Relaxed structures from a DFT study of N on O's site in a stack of amorphous HfO2 between Pt(111) electrodes

They can include metastable forms and reference structures, such as a clean host or a free molecule. Learned potentials proposed many of the starting structures, and made any amorphous part.

A periodic cell (Hf46NO91Pt75), relaxed in r2SCAN:
213
Lattice="10.0476 0 0 0.3865 10.0402 0 -0.5314 -0.224 28.2501" pbc="T T T"
Pt 2.731 3.112 0.003
Pt 9.013 7.29 0.038
Pt 7.044 9.297 0.03
Pt 9.772 9.912 0.014
Pt 4.563 1.159 0.137
Pt 5.384 3.762 0.139
Pt 6.249 6.393 0.091
Pt 3.555 5.814 0.161
Pt 8.93 1.449 2.248
Pt 9.746 4.113 2.181
Pt 5.829 8.109 2.248
Pt 6.223 0.802 2.289
Pt 1.54 2.052 2.334
Pt 7.03 3.478 2.286
Pt 7.786 6.107 2.289
Pt 0.444 6.748 2.33
Pt 8.518 8.809 2.291
Pt 3.455 0.039 2.364
Pt 4.229 2.735 2.422
Pt 2.352 4.746 2.37
Pt 5.052 5.416 2.421
Pt 3.111 7.456 2.357
Pt 1.173 9.415 2.369
Pt 7.787 0.297 4.537
Pt 5.846 2.312 4.54
Pt 8.561 3.005 4.52
Pt 7.363 7.639 4.546
Pt 5.44 9.654 4.508
Pt 0.392 1.001 4.585
Pt 3.081 1.641 4.639
Pt 1.164 3.722 4.579
Pt 6.603 4.973 4.584
Pt 9.295 5.652 4.606
Pt 4.642 7.016 4.589
Pt 10.037 8.322 4.628
Pt 3.853 4.344 4.652
Pt 1.913 6.373 4.687
Pt 2.665 9.007 4.688
Pt 4.677 1.117 6.773
Pt 7.391 1.845 6.772
Pt 0.006 2.592 6.846
Pt 5.411 3.797 6.814
Pt 6.198 6.553 6.805
Pt 7.036 9.239 6.767
Pt 1.99 0.555 6.944
Pt 2.701 3.264 6.864
Pt 8.113 4.548 6.858
Pt 3.488 5.953 6.897
Pt 8.907 7.267 6.883
Pt 4.278 8.605 6.861
Pt 9.724 9.955 6.904
Pt 0.753 5.251 7.013
Pt 1.5 7.94 7.046
Pt 4.172 2.468 9.048
Pt 5.161 5.392 9.03
Pt 6.196 0.727 9.073
Pt 1.515 2.247 9.097
Pt 6.96 3.338 9.115
Pt 7.767 6.186 9.133
Pt 3.14 7.576 9.143
Pt 5.894 8.134 9.081
Pt 8.855 1.493 9.236
Pt 2.357 4.895 9.196
Pt 9.616 4.207 9.287
Pt 8.499 8.868 9.346
Pt 1.169 9.71 9.299
Pt 0.369 6.956 9.363
Pt 4.092 9.926 10.141
N 3.391 8.22 11.018
O 5.302 4.81 11.056
O 2.84 5.154 11.211
O 0.932 0.223 11.381
O 9.304 4.296 11.355
Hf 3.88 3.281 11.491
O 10.018 6.865 11.505
Hf 4.891 6.795 11.604
Hf 7.207 4.146 11.816
Hf 9.001 0.889 11.865
O 3.772 1.028 11.939
Hf 1.431 8.266 11.999
Hf 7.989 8.014 12.127
O 7.195 0.034 12.203
Hf 0.998 4.989 12.206
O 5.906 8.413 12.194
O 7.027 6.163 12.278
O 7.976 2.444 12.598
O 2.2 3.194 12.603
O 5.462 3.019 12.719
O 9.698 9.045 12.958
Hf 5.333 0.225 13.17
O 1.938 6.629 13.194
O 0.147 1.752 13.307
Hf 2.093 1.227 13.376
O 4.669 6.48 13.572
O 2.286 9.154 13.641
O 7.276 4.313 14.023
O 0.139 4.563 13.998
O 7.824 7.755 14.154
O 4.002 1.59 14.332
Hf 8.864 2.877 14.444
Hf 6.541 6.17 14.614
Hf 3.262 7.564 14.61
O 4.702 9.135 14.556
O 6.43 0.94 14.743
Hf 5.594 2.931 14.83
Hf 9.397 8.895 15.145
O 8.943 0.985 15.375
O 1.863 1.276 15.389
O 0.384 7.226 15.438
O 5.067 4.643 15.585
Hf 0.817 5.39 15.785
O 2.735 5.84 15.8
O 7.349 2.949 16.129
O 5.423 7.057 16.14
Hf 3.703 0.29 16.17
O 9.85 3.443 16.204
O 7.755 6.054 16.295
O 3.123 8.426 16.458
O 7.989 8.939 16.559
O 4.932 1.953 16.655
Hf 7.035 0.888 16.822
O 0.532 9.407 16.782
Hf 0.45 1.444 16.906
Hf 4.246 5.699 17.241
Hf 8.267 4.46 17.412
O 5.747 9.588 17.475
Hf 6.784 7.669 17.637
O 2.163 0.529 17.739
O 0.245 5.316 17.748
O 8.741 1.294 17.922
Hf 1.775 8.459 18.007
O 3.277 4.076 18.14
O 6.046 4.465 18.088
Hf 4.839 2.823 18.504
O 0.956 2.734 18.61
O 2.557 6.519 18.575
O 5.11 6.903 18.742
O 6.562 1.638 18.842
O 7.82 6.209 18.894
O 8.352 3.772 19.247
O 4.096 1.155 19.331
Hf 1.481 4.655 19.36
O 7.417 8.611 19.443
O 0.35 8.011 19.526
Hf 2.133 1.358 19.675
O 2.81 8.947 19.685
O 0.259 0.547 19.942
Hf 8.619 1.849 19.908
Hf 5.768 0.093 20.047
Hf 6.64 4.769 20.136
Hf 3.749 7.164 20.309
O 4.983 3.614 20.378
Hf 8.755 7.319 20.425
O 2.339 3.074 20.768
O 0.132 5.416 20.851
O 2.662 5.511 20.997
O 7.453 0.732 21.104
O 5.097 8.604 21.199
Hf 1.265 9.078 21.214
O 5.144 5.915 21.331
O 7.364 3.286 21.372
O -0.29 2.562 21.512
O 7.7 5.856 21.545
O 2.335 0.569 21.646
O 5.06 1.102 21.698
Hf 3.824 4.008 22.041
O 0.042 7.722 22.093
O 2.651 7.794 22.078
O 7.783 8.352 22.205
Hf 8.973 4.282 22.348
Hf 6.225 7.182 22.476
Hf 1.367 6.163 22.706
O 0.107 0.116 22.775
Hf 6.661 1.847 22.755
Hf 1.169 1.939 22.764
Hf 3.905 -0.11 22.89
O 0.975 4.103 23.047
O 3.02 2.604 23.338
O 5.514 3.591 23.252
O 3.058 5.273 23.704
O 9.412 5.789 23.672
Hf 9.188 8.873 23.741
O 5.186 8.325 23.817
O 8.08 3.183 23.909
O 7.816 0.626 23.966
O 5.177 0.941 24.1
O 6.318 6.058 24.114
O 2.507 0.036 24.36
O 0.908 7.576 24.587
O 0.711 2.323 24.771
Hf 2.315 3.812 24.927
Hf 6.156 4.297 25.098
O 8.075 7.768 25.144
Hf 8.898 1.746 25.351
O -0.331 -0.124 25.456
Hf 9.38 6.19 25.604
Hf 5.856 7.637 25.586
Hf 1.94 8.972 25.649
O 4.257 3.306 25.684
Hf 5.065 1.35 25.995
O 6.824 2.276 26.017
O 0.985 4.991 25.971
O 7.977 4.782 26.055
O 3.797 8.139 26.172
O 6.246 9.509 26.3
O 5.428 5.81 26.366
Pt -0.404 2.254 28.03
Pt 7.881 4.433 28.138
Pt 0.487 4.947 28.119
Pt 1.441 0.264 28.175
Pt 7.002 1.799 28.233
Pt 1.054 7.659 28.189
Pt 3.732 8.255 28.23

A periodic cell (Hf46NO91Pt75), relaxed in r2SCAN:
213
Lattice="10.0476 0 0 0.3865 10.0402 0 -0.5314 -0.224 28.2501" pbc="T T T"
Pt 9.002 7.33 0.027
Pt 7.032 9.332 0.037
Pt 9.761 9.941 0.009
Pt 4.546 1.194 0.134
Pt 5.368 3.796 0.102
Pt 3.545 5.853 0.127
Pt 6.237 6.43 0.073
Pt 9.728 4.219 2.17
Pt 5.818 8.223 2.237
Pt 6.224 0.907 2.277
Pt 8.927 1.548 2.258
Pt 1.526 2.161 2.333
Pt 7.006 3.577 2.261
Pt 2.322 4.853 2.333
Pt 7.775 6.213 2.268
Pt 0.427 6.868 2.329
Pt 3.098 7.567 2.328
Pt 8.52 8.912 2.293
Pt 3.443 0.152 2.378
Pt 4.212 2.848 2.396
Pt 5.032 5.536 2.384
Pt 1.166 9.529 2.372
Pt 5.828 2.446 4.529
Pt 8.539 3.16 4.508
Pt 6.608 5.138 4.522
Pt 7.377 7.819 4.524
Pt 5.437 9.815 4.515
Pt 7.769 0.457 4.559
Pt 0.376 1.171 4.607
Pt 3.065 1.821 4.628
Pt 1.135 3.89 4.571
Pt 3.837 4.509 4.589
Pt 9.281 5.83 4.594
Pt 1.888 6.542 4.642
Pt 4.644 7.197 4.556
Pt 10.033 8.504 4.65
Pt 2.657 9.166 4.685
Pt 5.459 4.043 6.726
Pt 6.227 6.772 6.741
Pt 4.677 1.345 6.76
Pt 7.383 2.06 6.795
Pt 2.686 3.474 6.84
Pt 8.117 4.759 6.84
Pt 3.477 6.117 6.792
Pt 7.017 9.43 6.804
Pt 9.305 0.103 6.925
Pt 1.937 0.752 6.885
Pt -0.011 2.789 6.872
Pt 8.895 7.464 6.911
Pt 4.264 8.745 6.855
Pt 0.729 5.447 6.988
Pt 1.499 8.119 7.041
Pt 5.13 5.644 8.948
Pt 4.306 2.951 8.978
Pt 3.57 0.323 9.127
Pt 6.234 0.957 9.113
Pt 1.589 2.353 9.12
Pt 6.967 3.605 9.142
Pt 5.865 8.373 9.131
Pt 2.407 5.016 9.159
Pt 7.712 6.371 9.153
Pt 3.146 7.687 9.158
Pt 8.888 1.638 9.261
Pt 9.643 4.301 9.272
Pt 0.301 7.022 9.328
Pt 1.222 9.755 9.305
Pt 8.522 9.039 9.367
N 3.057 7.22 11.093
O 2.793 5.733 11.157
O 9.324 4.293 11.323
O 0.976 0.063 11.399
Hf 4.047 2.782 11.53
O 9.974 6.821 11.507
Hf 5.019 6.508 11.593
O 5.169 4.476 11.748
Hf 9.055 0.775 11.849
Hf 7.206 3.978 11.833
O 3.704 0.784 11.976
O 5.882 8.324 11.994
Hf 7.983 7.913 12.126
Hf 1.365 8.151 12.083
O 7.241 -0.056 12.232
Hf 0.989 4.916 12.222
O 7.088 6.033 12.241
O 2.308 3.256 12.385
O 8.152 2.38 12.561
O 5.677 2.312 12.677
O 9.685 8.947 13.021
Hf 5.371 0.161 13.118
O 0.234 1.663 13.303
Hf 2.126 1.067 13.395
O 1.804 6.522 13.379
O 4.715 6.484 13.6
O 2.302 9.048 13.653
O 7.19 4.138 13.995
O 0.102 4.455 13.966
O 7.747 7.671 14.14
O 3.957 1.599 14.365
Hf 8.876 2.755 14.46
Hf 6.513 6.036 14.641
Hf 3.302 7.489 14.637
O 4.682 9.12 14.564
O 6.419 0.81 14.815
Hf 5.606 2.789 14.833
Hf 9.349 8.801 15.174
O 8.96 0.891 15.369
O 1.865 1.12 15.409
O 0.269 7.122 15.535
O 5.068 4.539 15.568
Hf 0.828 5.315 15.745
O 2.742 5.78 15.833
O 7.374 2.858 16.142
Hf 3.695 0.226 16.182
O -0.157 3.351 16.181
O 5.411 6.972 16.155
O 7.738 5.939 16.288
O 3.134 8.363 16.475
O 7.963 8.852 16.591
O 4.957 1.863 16.68
O 0.521 9.321 16.794
Hf 7.02 0.8 16.86
Hf 0.45 1.353 16.918
Hf 4.251 5.599 17.253
Hf 8.297 4.374 17.413
O 5.751 9.504 17.573
O 0.258 5.222 17.724
Hf 6.772 7.583 17.668
O 2.15 0.455 17.764
O 8.741 1.215 17.934
Hf 1.774 8.38 18.012
O 3.27 3.986 18.145
O 6.043 4.387 18.085
Hf 4.84 2.751 18.522
O 0.939 2.667 18.622
O 2.561 6.441 18.584
O 5.116 6.794 18.77
O 6.566 1.579 18.866
O 7.835 6.136 18.888
O 4.086 1.093 19.345
O 8.345 3.706 19.253
Hf 1.474 4.591 19.358
O 0.355 7.945 19.531
O 7.418 8.525 19.469
Hf 2.125 1.304 19.685
O 2.806 8.874 19.693
Hf 8.618 1.786 19.921
Hf 5.763 0.017 20.039
O 0.254 0.488 19.959
Hf 6.633 4.716 20.131
Hf 3.741 7.098 20.319
O 4.978 3.561 20.386
Hf 8.766 7.248 20.433
O 2.332 3.024 20.777
O 0.115 5.36 20.842
O 2.643 5.46 21.01
O 7.45 0.67 21.111
O 5.092 8.544 21.198
Hf 1.267 9.022 21.219
O 7.359 3.236 21.376
O 5.128 5.85 21.353
O -0.298 2.506 21.53
O 7.686 5.804 21.545
O 2.332 0.519 21.649
O 5.06 1.041 21.697
Hf 3.819 3.969 22.045
O 0.042 7.672 22.096
O 2.653 7.743 22.093
O 7.785 8.299 22.222
Hf 8.968 4.234 22.352
Hf 6.219 7.138 22.47
Hf 6.651 1.802 22.749
Hf 1.364 6.117 22.718
O 0.106 0.065 22.784
Hf 1.171 1.89 22.775
Hf 3.9 -0.154 22.889
O 0.968 4.06 23.051
O 3.016 2.57 23.35
O 5.51 3.551 23.254
O 3.052 5.236 23.716
O 9.406 5.753 23.672
Hf 9.181 8.841 23.737
O 5.186 8.29 23.814
O 8.069 3.152 23.917
O 7.811 0.595 23.969
O 5.163 0.909 24.103
O 6.32 6.03 24.113
O 2.485 0.017 24.344
O 0.896 7.554 24.59
O 0.704 2.289 24.779
Hf 2.309 3.775 24.936
Hf 6.15 4.274 25.092
O 8.067 7.745 25.154
Hf 8.888 1.722 25.353
O -0.345 -0.148 25.473
Hf 9.374 6.17 25.601
Hf 5.865 7.622 25.581
Hf 1.928 8.955 25.644
O 4.262 3.289 25.689
Hf 5.065 1.326 25.995
O 6.824 2.256 26.028
O 7.963 4.772 26.048
O 0.981 4.976 25.958
O 3.802 8.161 26.166
O 6.258 9.496 26.3
O 5.412 5.804 26.356
Pt -0.421 2.281 28.031
Pt 7.878 4.466 28.127
Pt 0.484 4.958 28.097
Pt 1.43 0.294 28.172
Pt 6.979 1.838 28.234
Pt 2.186 2.914 28.222
Pt 1.041 7.681 28.175
Pt 3.718 8.288 28.22

A periodic cell (Hf46NO91Pt75), relaxed in r2SCAN:
213
Lattice="10.0476 0 0 0.3865 10.0402 0 -0.5314 -0.224 28.2501" pbc="T T T"
Pt 8.999 7.364 0.021
Pt 7.041 9.369 0.02
Pt 4.569 1.221 0.127
Pt 5.387 3.821 0.111
Pt 3.575 5.871 0.124
Pt 6.255 6.448 0.083
Pt 9.731 4.152 2.146
Pt 8.932 1.486 2.225
Pt 5.835 8.157 2.24
Pt 3.456 0.07 2.33
Pt 6.232 0.853 2.282
Pt 1.542 2.09 2.31
Pt 7.027 3.522 2.26
Pt 2.346 4.772 2.316
Pt 7.784 6.162 2.27
Pt 0.45 6.787 2.257
Pt 3.12 7.485 2.315
Pt 8.509 8.861 2.276
Pt 1.166 9.455 2.313
Pt 4.244 2.788 2.39
Pt 5.051 5.477 2.405
Pt 7.781 0.317 4.55
Pt 5.861 2.354 4.534
Pt 8.561 3.022 4.484
Pt 1.171 3.714 4.532
Pt 6.613 5.027 4.547
Pt 9.304 5.683 4.517
Pt 10.033 8.351 4.55
Pt 5.465 9.706 4.491
Pt 0.402 1.005 4.565
Pt 3.108 1.661 4.583
Pt 3.868 4.374 4.594
Pt 1.933 6.39 4.58
Pt 4.658 7.069 4.602
Pt 7.348 7.678 4.564
Pt 2.695 9.033 4.609
Pt 4.733 1.186 6.736
Pt 7.425 1.887 6.773
Pt 0.031 2.593 6.813
Pt 2.758 3.268 6.779
Pt 5.48 3.902 6.776
Pt 8.138 4.588 6.791
Pt 0.773 5.25 6.838
Pt 3.512 5.958 6.841
Pt 8.945 7.291 6.814
Pt 4.337 8.6 6.845
Pt 7.064 9.245 6.827
Pt 1.995 0.563 6.862
Pt 6.213 6.57 6.862
Pt 1.608 7.965 6.882
Pt 9.745 9.945 6.883
Pt 4.347 2.722 8.986
Pt 2.437 4.889 9.026
Pt 3.682 0.106 9.115
Pt 6.312 0.777 9.103
Pt 1.638 2.257 9.05
Pt 6.999 3.393 9.135
Pt 9.634 4.146 9.147
Pt 5.265 5.452 9.139
Pt 7.874 6.232 9.129
Pt 0.45 6.863 9.078
Pt 8.938 1.492 9.203
Pt 6.034 8.195 9.195
Pt 1.311 9.762 9.328
Pt 3.483 7.487 9.369
Pt 8.657 8.875 9.427
N 1.741 7.94 10.066
O 2.453 4.756 11.028
O 9.091 4.162 11.199
O 5.046 4.753 11.281
O 0.865 0.172 11.472
Hf 3.713 3.069 11.531
Hf 8.886 0.868 11.846
Hf 6.969 4.058 11.878
Hf 4.665 6.661 11.893
O 3.623 0.966 11.995
Hf 0.668 4.794 12.048
O 9.942 6.676 12.023
O 7.011 0.018 12.121
Hf 7.818 7.996 12.052
Hf 1.198 8.239 12.152
O 5.675 8.355 12.181
O 6.948 6.097 12.352
O 7.906 2.433 12.612
O 2.746 6.928 12.597
O 5.348 2.818 12.753
O 2.141 3.138 12.778
O 9.506 9.095 12.938
Hf 5.201 0.228 13.156
Hf 2.001 1.167 13.392
O 0.029 1.668 13.351
O 2.157 9.137 13.719
O -0.057 4.435 13.903
O 4.787 6.355 13.931
O 7.006 4.193 14.103
O 7.758 7.803 14.124
O 3.937 1.495 14.439
Hf 8.733 2.776 14.51
Hf 3.132 7.519 14.599
O 4.633 9.041 14.634
O 6.426 0.96 14.701
Hf 6.765 6.16 14.659
O 0.668 7.252 14.788
Hf 5.486 2.819 14.939
Hf 9.39 8.818 15.113
O 8.895 0.853 15.425
O 1.853 1.102 15.433
Hf 0.547 5.407 15.628
O 2.582 5.741 15.664
O 8.435 5.731 15.932
Hf 3.638 0.182 16.218
O 7.359 2.852 16.208
O -0.144 3.31 16.184
O 4.787 4.14 16.292
O 5.794 6.638 16.384
O 3.281 8.091 16.605
O 7.956 8.798 16.588
O 5.013 1.632 16.701
O 0.561 9.155 16.693
Hf 7.097 0.813 16.858
Hf 0.484 1.364 16.899
Hf 3.965 5.835 17.206
Hf 8.423 4.423 17.557
O 0.39 5.399 17.645
O 2.137 0.289 17.74
O 5.711 9.427 17.788
Hf 6.758 7.699 17.863
O 8.822 1.117 17.973
Hf 1.744 8.387 18.085
O 1.376 2.6 18.333
Hf 4.903 2.993 18.272
O 6.531 4.199 18.322
O 3.28 4.267 18.322
O 2.519 6.575 18.669
O 6.633 1.62 18.803
O 7.942 6.179 18.875
O 5.156 6.621 18.93
O 4.146 1.324 19.202
O 9.293 3.671 19.185
Hf 1.354 4.524 19.328
Hf 2.237 1.293 19.643
O 0.324 8.122 19.588
O 7.378 8.557 19.642
O 2.811 8.972 19.751
Hf 8.611 1.864 19.916
Hf 5.72 0.167 20.009
O 0.285 0.689 20.079
Hf 6.385 5.006 20.179
O 4.853 3.712 20.278
Hf 3.668 7.146 20.39
Hf 8.789 7.33 20.55
O 2.123 3.009 20.803
O 0.04 5.535 20.923
O 2.55 5.477 20.997
O 7.398 0.77 21.108
O 7.362 3.429 21.1
O 5.054 8.674 21.238
Hf 1.273 9.131 21.277
O 5 5.963 21.499
O 5.014 1.235 21.638
O 7.572 5.958 21.576
O 2.37 0.572 21.688
O 9.51 2.507 21.727
Hf 3.754 4.019 21.998
O 2.602 7.772 22.106
O 0.024 7.801 22.158
Hf 8.906 4.362 22.316
O 7.777 8.425 22.32
Hf 6.168 7.322 22.511
Hf 1.133 1.987 22.695
Hf 6.679 1.956 22.665
Hf 1.317 6.177 22.726
Hf 3.939 0.034 22.93
O 0.189 0.123 22.886
O 0.911 4.139 23.009
O 5.482 3.687 23.133
O 2.992 2.631 23.325
O 3.002 5.289 23.704
O 9.37 5.841 23.68
Hf 9.169 8.948 23.8
O 7.87 0.76 23.915
O 7.9 3.342 23.885
O 5.173 8.449 23.869
O 5.287 1.072 24.049
O 6.261 6.153 24.126
O 2.631 0.148 24.492
O 0.869 7.654 24.637
O 0.667 2.385 24.728
Hf 2.293 3.83 24.914
Hf 6.155 4.347 25.009
O 8.059 7.826 25.197
Hf 8.879 1.832 25.341
O -0.377 -0.038 25.532
O 4.266 3.352 25.622
Hf 9.366 6.247 25.61
Hf 5.824 7.676 25.62
Hf 1.94 9.051 25.664
O 0.971 5.033 25.949
Hf 5.043 1.407 25.96
O 6.821 2.305 26.042
O 7.966 4.819 26.033
O 3.762 8.14 26.179
O 6.206 9.57 26.289
O 5.436 5.826 26.373
Pt -0.398 2.332 28.024
Pt 7.898 4.498 28.107
Pt 0.507 5.022 28.081
Pt 1.445 0.335 28.161
Pt 6.989 1.87 28.207
Pt 2.209 2.954 28.211
Pt 1.046 7.725 28.159
Pt 3.724 8.319 28.225
Pt 9.243 9.771 28.21

A periodic cell (Hf46NO91Pt75), relaxed in r2SCAN:
213
Lattice="10.0476 0 0 0.3865 10.0402 0 -0.5314 -0.224 28.2501" pbc="T T T"
Pt 8.941 7.319 0
Pt 4.54 1.153 0.091
Pt 5.33 3.753 0.071
Pt 3.532 5.807 0.103
Pt 6.208 6.378 0.066
Pt 8.831 1.393 2.15
Pt 9.655 4.054 2.148
Pt 6.961 3.409 2.213
Pt 0.39 6.689 2.212
Pt 5.767 8.039 2.218
Pt 8.425 8.769 2.242
Pt 6.147 0.751 2.259
Pt 1.453 1.984 2.288
Pt 2.275 4.65 2.31
Pt 7.718 6.058 2.252
Pt 3.05 7.37 2.276
Pt 1.08 9.361 2.254
Pt 3.779 10.004 2.273
Pt 4.178 2.667 2.363
Pt 4.987 5.337 2.379
Pt 7.667 0.196 4.495
Pt 0.282 0.878 4.511
Pt 3.017 1.522 4.539
Pt 5.76 2.217 4.534
Pt 8.455 2.876 4.477
Pt 1.069 3.564 4.541
Pt 6.533 4.869 4.534
Pt 9.219 5.541 4.495
Pt 1.857 6.222 4.535
Pt 7.273 7.539 4.548
Pt 9.942 8.209 4.497
Pt 2.605 8.892 4.515
Pt 5.362 9.562 4.47
Pt 3.784 4.201 4.588
Pt 4.58 6.896 4.55
Pt 1.859 0.374 6.758
Pt 4.577 0.999 6.76
Pt 7.277 1.704 6.774
Pt 9.943 2.409 6.825
Pt 2.629 3.048 6.783
Pt 5.367 3.713 6.788
Pt 8.023 4.397 6.788
Pt 0.665 5.079 6.822
Pt 3.416 5.755 6.811
Pt 6.105 6.409 6.819
Pt 8.827 7.108 6.802
Pt 1.481 7.757 6.769
Pt 4.212 8.419 6.765
Pt 6.912 9.075 6.799
Pt 9.584 9.77 6.797
Pt 1.452 1.92 9.039
Pt 4.198 2.526 9.019
Pt 2.25 4.607 8.989
Pt 3.477 -0.068 9.129
Pt 6.133 0.537 9.072
Pt 9.501 3.903 9.141
Pt 5.058 5.202 9.097
Pt 7.672 5.95 9.095
Pt 0.264 6.62 9.104
Pt 3.113 7.192 9.108
Pt 0.964 9.294 9.059
Pt 8.775 1.234 9.216
Pt 6.872 3.176 9.226
Pt 5.787 7.907 9.214
Pt 8.401 8.605 9.337
N 2.616 8.804 10.099
O 2.44 4.663 10.969
O 9.129 4.168 11.203
O 5.059 4.8 11.318
O 0.977 0.512 11.646
Hf 3.774 3.1 11.577
O 0.262 6.761 11.693
Hf 9.013 1.002 11.911
Hf 7.011 4.112 11.886
Hf 4.809 6.757 11.86
Hf 1.43 8.472 11.917
O 3.675 1.046 12.037
Hf 0.72 4.834 12.026
Hf 7.834 8.16 12.022
O 7.095 0.142 12.143
O 5.753 8.487 12.212
O 7.017 6.19 12.31
O 2.919 7.114 12.476
O 7.951 2.526 12.674
O 5.422 2.842 12.779
O 9.616 9.121 12.79
O 2.241 3.248 12.869
Hf 5.26 0.351 13.17
Hf 2.015 1.26 13.4
O 0.074 1.857 13.466
O 2.146 9.184 13.691
O -0.052 4.593 13.891
O 4.864 6.446 13.901
O 7.015 4.297 14.114
O 7.874 7.87 14.094
O 3.982 1.587 14.481
Hf 3.162 7.594 14.549
Hf 8.761 2.914 14.552
O 4.644 9.129 14.612
O 6.468 1.022 14.74
Hf 6.828 6.259 14.65
O 0.725 7.303 14.808
Hf 5.529 2.891 14.969
Hf 9.485 8.89 15.06
O 8.935 0.926 15.433
O 1.896 1.097 15.449
Hf 0.614 5.477 15.636
O 2.65 5.798 15.63
O 8.473 5.788 15.948
Hf 3.676 0.248 16.209
O 7.412 2.925 16.236
O -0.071 3.386 16.194
O 4.834 4.207 16.318
O 5.843 6.712 16.373
O 3.323 8.148 16.579
O 8.03 8.842 16.551
O 5.064 1.69 16.72
O 0.607 9.201 16.682
Hf 7.156 0.857 16.85
Hf 0.524 1.419 16.891
Hf 4.012 5.913 17.193
Hf 8.475 4.498 17.575
O 0.447 5.474 17.659
O 2.166 0.335 17.758
Hf 6.85 7.748 17.842
O 5.806 9.48 17.796
O 8.891 1.132 17.995
Hf 1.788 8.441 18.077
O 1.431 2.643 18.336
Hf 4.947 3.057 18.274
O 3.318 4.334 18.318
O 6.581 4.258 18.329
O 2.584 6.643 18.666
O 6.694 1.681 18.801
O 8.003 6.23 18.878
O 5.219 6.676 18.932
O 4.194 1.373 19.191
O 9.356 3.719 19.191
Hf 1.409 4.574 19.324
Hf 2.29 1.337 19.644
O 0.378 8.191 19.598
O 7.444 8.598 19.634
O 2.863 9.023 19.763
Hf 8.653 1.917 19.91
Hf 5.782 0.204 19.972
O 0.344 0.769 20.171
Hf 6.417 5.068 20.174
O 4.886 3.768 20.278
Hf 3.728 7.194 20.389
Hf 8.843 7.386 20.562
O 2.149 3.055 20.806
O 0.082 5.588 20.936
O 2.593 5.529 20.995
O 7.456 0.792 21.084
O 7.395 3.485 21.085
O 5.123 8.716 21.243
Hf 1.346 9.172 21.295
O 5.043 6.008 21.51
O 5.072 1.274 21.602
O 7.617 6 21.57
O 2.446 0.613 21.713
O 9.486 2.534 21.774
Hf 3.788 4.059 22.004
O 2.668 7.813 22.122
O 0.081 7.859 22.165
Hf 8.935 4.419 22.322
O 7.831 8.452 22.332
Hf 6.226 7.336 22.538
Hf 6.76 1.994 22.628
Hf 1.151 2.031 22.661
Hf 1.362 6.222 22.732
Hf 4.037 0.068 22.886
O 0.375 0.113 23.005
O 0.93 4.182 23.009
O 5.501 3.695 23.136
O 3.006 2.663 23.309
O 3.025 5.316 23.705
O 9.405 5.9 23.678
Hf 9.226 8.964 23.827
O 7.975 0.795 23.859
O 7.92 3.377 23.888
O 5.18 8.445 23.865
O 5.427 1.062 23.969
O 6.297 6.143 24.138
O 0.672 2.399 24.707
O 0.922 7.709 24.652
O 3.006 0.319 24.765
Hf 2.275 3.851 24.901
Hf 6.149 4.297 25.028
O 8.085 7.854 25.191
Hf 8.856 1.87 25.336
O -0.369 -0.004 25.568
O 4.219 3.322 25.619
Hf 9.366 6.265 25.619
Hf 5.795 7.641 25.618
Hf 2.006 9.137 25.648
Hf 4.802 1.3 25.81
O 0.957 5.036 25.941
O 6.72 2.247 25.989
O 7.977 4.804 26.032
O 3.718 8.051 26.141
O 6.133 9.553 26.265
O 5.408 5.778 26.352
Pt 9.605 2.305 28.026
Pt 1.403 0.287 28.133
Pt 6.93 1.838 28.098
Pt 7.854 4.454 28.091
Pt 0.466 5.002 28.077
Pt 0.991 7.692 28.092
Pt 9.197 9.731 28.14
Pt 2.156 2.901 28.213
Pt 3.673 8.238 28.191
Pt 6.459 9.1 28.231
